Relaxed crystal structures

Ta4MoAs4 (I4/m), relaxed in r2SCAN:
{"group": "I4/m", "cell": {"a": 9.749, "c": 3.455}, "sites": [["Ta", "8h", 0.3074, 0.3737, 0], ["Mo", "2a", 0, 0, 0], ["As", "8h", 0.0542, 0.2829, 0]]}

Ta6Nb3Mo (P21/m), relaxed in r2SCAN:
{"group": "P2_1/m", "cell": {"a": 8.069, "b": 4.649, "c": 9.84, "beta": 105.7}, "sites": [["Ta", "2e", 0.0502, 0.25, 0.3918], ["Ta", "2e", 0.1509, 0.25, 0.6973], ["Ta", "2e", 0.2411, 0.25, 0.0011], ["Ta", "2e", 0.4503, 0.25, 0.599], ["Ta", "2e", 0.655, 0.25, 0.1964], ["Ta", "2e", 0.8556, 0.25, 0.8078], ["Nb", "2e", 0.353, 0.25, 0.3009], ["Nb", "2e", 0.5441, 0.25, 0.8977], ["Nb", "2e", 0.7551, 0.25, 0.4999], ["Mo", "2e", 0.9488, 0.25, 0.1007]]}

Ta3WMoAs4 (Cm), relaxed in r2SCAN:
{"group": "Im", "cell": {"a": 9.761, "b": 3.414, "c": 9.64, "beta": 90.29}, "sites": [["W", "2a", 0.3074, 0, 0.3737], ["Ta", "2a", 0.6264, 0, 0.3049], ["Ta", "2a", 0.6954, 0, 0.6304], ["Ta", "2a", 0.3754, 0, 0.6937], ["Mo", "2a", 0, 0, -0.0003], ["As", "2a", 0.0567, 0, 0.2874], ["As", "2a", 0.7171, 0, 0.051], ["As", "2a", 0.9438, 0, 0.7145], ["As", "2a", 0.2823, 0, 0.9464]]}

TiTaMo (Cm), no spin, relaxed in r2SCAN:
{"group": "Im", "cell": {"a": 3.218, "b": 3.225, "c": 9.682, "beta": 92.64}, "sites": [["Mo", "2a", 0, 0, 0], ["Ta", "2a", 0.0135, 0, 0.3457], ["Ti", "2a", -0.0086, 0, 0.6578]]}

Ta4Mo3Ir (Im-3m), relaxed in r2SCAN:
{"group": "Im-3m", "cell": {"a": 6.408}, "sites": [["Ir", "2a", 0, 0, 0], ["Mo", "6b", 0, 0.5, 0.5], ["Ta", "8c", 0.25, 0.25, 0.25]]}
